Relaxed structures from a DFT study of gaseous In(iPr-fmd)2; name: bis(N,N'-diisopropylformamidinato)indium

They can include metastable forms and fragments. An ion may have rearranged or come apart. Learned potentials proposed many of the starting structures.

The neutral form of In(iPr-fmd)2 (14 C, 30 H, 1 In and 4 N atoms, doublet), relaxed in ωB97X-D3(BJ):
49
pbc="F F F"
In -0.881 -0.003 -0.676
C -2.069 3.996 -0.911
C -0.639 3.639 -0.495
C 0.35 3.909 -1.628
N -0.562 2.246 -0.088
C -0.626 1.898 1.173
N -0.791 0.618 1.444
C -0.692 0.078 2.788
C -1.958 -0.711 3.124
C 0.563 -0.79 2.913
H -2.145 5.051 -1.225
H -2.771 3.828 -0.08
H -2.386 3.36 -1.754
H -0.362 4.279 0.367
H 0.311 4.962 -1.947
H 1.379 3.676 -1.315
H 0.106 3.278 -2.499
H -0.543 2.644 1.987
H -0.608 0.922 3.5
H -2.085 -1.538 2.409
H -2.847 -0.065 3.063
H -1.904 -1.139 4.139
H 0.646 -1.233 3.919
H 1.467 -0.193 2.718
H 0.527 -1.603 2.171
C 2.954 0.801 -0.213
C 2.513 -0.073 -1.39
C 2.509 0.711 -2.703
N 1.192 -0.618 -1.137
C 0.978 -1.897 -0.904
N -0.223 -2.249 -0.514
C -0.632 -3.643 -0.481
C -1.405 -4.004 -1.753
C -1.467 -3.913 0.769
H 3.002 0.207 0.713
H 3.946 1.248 -0.394
H 2.224 1.611 -0.059
H 3.227 -0.914 -1.489
H 2.223 0.061 -3.544
H 1.782 1.536 -2.644
H 3.502 1.142 -2.914
H 1.787 -2.641 -1.033
H 0.275 -4.28 -0.437
H -0.786 -3.835 -2.647
H -1.724 -5.059 -1.744
H -2.303 -3.37 -1.839
H -2.374 -3.286 0.76
H -1.782 -4.968 0.816
H -0.898 -3.678 1.681

The cation of In(iPr-fmd)2 (14 C, 30 H, 1 In and 4 N atoms, charge +1, singlet), relaxed in ωB97X-D3(BJ):
49
pbc="F F F"
In -0.004 -0.002 -0.001
C -2.356 2.668 -1.603
C -1.425 3.057 -0.458
C -0.193 3.815 -0.949
N -1.008 1.854 0.258
C -1.165 1.616 1.547
N -0.668 0.466 1.963
C -0.732 -0.065 3.323
C -1.578 -1.337 3.337
C 0.684 -0.309 3.84
H -2.686 3.557 -2.161
H -3.248 2.142 -1.229
H -1.833 2.002 -2.312
H -1.979 3.694 0.255
H -0.483 4.728 -1.49
H 0.457 4.104 -0.108
H 0.393 3.186 -1.64
H -1.671 2.32 2.222
H -1.219 0.697 3.956
H -1.125 -2.105 2.685
H -2.6 -1.139 2.98
H -1.641 -1.756 4.353
H 0.665 -0.709 4.864
H 1.271 0.622 3.842
H 1.202 -1.046 3.202
C 3.852 -0.566 0.422
C 3.237 -0.39 -0.965
C 3.463 1.014 -1.522
N 1.804 -0.665 -0.902
C 1.159 -1.619 -1.548
N -0.141 -1.661 -1.322
C -1.09 -2.61 -1.9
C -2.117 -1.856 -2.742
C -1.744 -3.42 -0.783
H 3.698 -1.589 0.797
H 4.933 -0.364 0.401
H 3.392 0.139 1.136
H 3.688 -1.127 -1.654
H 3.031 1.116 -2.529
H 2.994 1.766 -0.864
H 4.537 1.244 -1.582
H 1.666 -2.325 -2.22
H -0.521 -3.293 -2.555
H -1.63 -1.294 -3.553
H -2.844 -2.55 -3.189
H -2.678 -1.142 -2.113
H -2.293 -2.753 -0.097
H -2.463 -4.145 -1.193
H -0.99 -3.972 -0.201

The anion of In(iPr-fmd)2 (14 C, 30 H, 1 In and 4 N atoms, charge -1, singlet), relaxed in ωB97X-D3(BJ):
49
pbc="F F F"
In -1.511 -0.005 -1.159
C -1.431 4.84 -0.756
C -0.208 4.082 -0.222
C 1.039 4.422 -1.046
N -0.445 2.655 -0.245
C -0.693 2.065 0.891
N -1.067 0.8 0.978
C -1.112 0.163 2.278
C -2.267 -0.84 2.315
C 0.22 -0.532 2.594
H -1.263 5.932 -0.774
H -2.314 4.63 -0.131
H -1.66 4.5 -1.779
H -0.029 4.43 0.823
H 1.25 5.506 -1.036
H 1.919 3.888 -0.653
H 0.897 4.105 -2.092
H -0.595 2.643 1.845
H -1.291 0.934 3.061
H -2.11 -1.603 1.535
H -3.226 -0.334 2.118
H -2.328 -1.351 3.291
H 0.192 -1.037 3.577
H 1.044 0.2 2.599
H 0.43 -1.279 1.813
C 2.562 0.539 -0.462
C 1.914 -0.161 -1.664
C 1.646 0.838 -2.791
N 0.673 -0.801 -1.282
C 0.69 -2.065 -0.894
N -0.341 -2.657 -0.357
C -0.253 -4.083 -0.131
C -1.085 -4.846 -1.172
C -0.723 -4.421 1.288
H 2.784 -0.19 0.334
H 3.502 1.047 -0.746
H 1.861 1.285 -0.058
H 2.626 -0.931 -2.039
H 1.209 0.329 -3.665
H 0.93 1.599 -2.439
H 2.571 1.352 -3.105
H 1.639 -2.64 -1.045
H 0.803 -4.429 -0.229
H -0.712 -4.637 -2.187
H -1.056 -5.937 -1.002
H -2.133 -4.508 -1.127
H -1.771 -4.106 1.422
H -0.657 -5.505 1.491
H -0.117 -3.884 2.034
